Pb5GeSe6 (C2/m)

Pb5GeSe6 was built from PbSe (R3m; itself a constructed crystal) by replacing 16.7% of the Pb by Cd in an ordered pattern, then replacing Cd by Ge.

Structure relaxed by r2SCAN in our DFT code. Also run on that structure: the hybrid HSE06 (our DFT code). Relaxed separately: PBEsol (our DFT code).

Computing times, on virtual CPUs of a shared Intel Xeon server
Method | k-points | One run
r2SCAN (our DFT code) | 4×4×4 | 1.9 min on 2 CPUs
PBEsol (our DFT code) | 4×4×4 | 2 min on 1 CPU
mBEEF (VASP) | 4×4×4 | not given
GLLB-SC (GPAW) | 4×4×4 | not given
SOGGA11-X (VASP) | 2×2×2 | not given
HSE06 (our DFT code) | 2×2×2 | 2.3 min on 1 CPU
One run is the wall time to compute the 12-atom cell from scratch, at fixed geometry with those k-points, plus any analysis of its bands, orbitals and charges, which differs between methods.

A machine-learned potential finds that this structure, once disturbed, distorts and gains at least 6 meV per atom. Spin-orbit coupling is left out of the properties listed below, though the crystal holds Pb.

The crystal is monoclinic, C2/m (No. 12), with a = 7.476 Å, b = 12.914 Å, c = 7.459 Å, β = 109.4°. Its sites are Se 8j (0.238, 0.1584, 0.238), 4i (0.236, 0, 0.754); Ge 2a (0, 0, 0); Pb 4h (0, 0.1673, 1/2), 4g (0, 0.3323, 0), 2d (0, 1/2, 1/2). Ge has 6 Se at 2.90 to 2.94 Å; Pb has 6 Se at 3.02 to 3.19 Å.

The polar vibrations of monochalcogenides of Ge, Sn or Pb are sensitive to the pseudopotential, the basis and, with a narrow gap or none, the k-mesh. Under one functional, two programs can differ on them by tens of cm⁻¹, and even on whether the cell is stable, so a difference between methods needn't come from the functional. At 0 K, PBEsol finds it unstable, with imaginary vibration at the zone centre (down to 46i cm⁻¹).

Property | Method and value
Band gap (eV) | r2SCAN gives 0.53, HSE06 gives 0.70, PBEsol gives 0.07
Formation energy (eV/atom) | r2SCAN gives −0.571, PBEsol gives −0.472
Volume per atom (Å³) | r2SCAN gives 28.29, PBEsol gives 27.26
Bulk modulus (GPa) | PBEsol gives 54
Shear modulus (GPa) | PBEsol gives 31
Debye temperature from elasticity (K) | PBEsol gives 217

In r2SCAN the gap is direct; the valence edge is mainly Se p and Pb s. SOGGA11-X typically makes a semiconductor's gap 1.6 eV too wide. The hybrid SOGGA11-X in the program VASP disagrees on the band gap, giving 2.20 eV. The tight-binding model GFN1-xTB has no result, as it failed a test of convergence.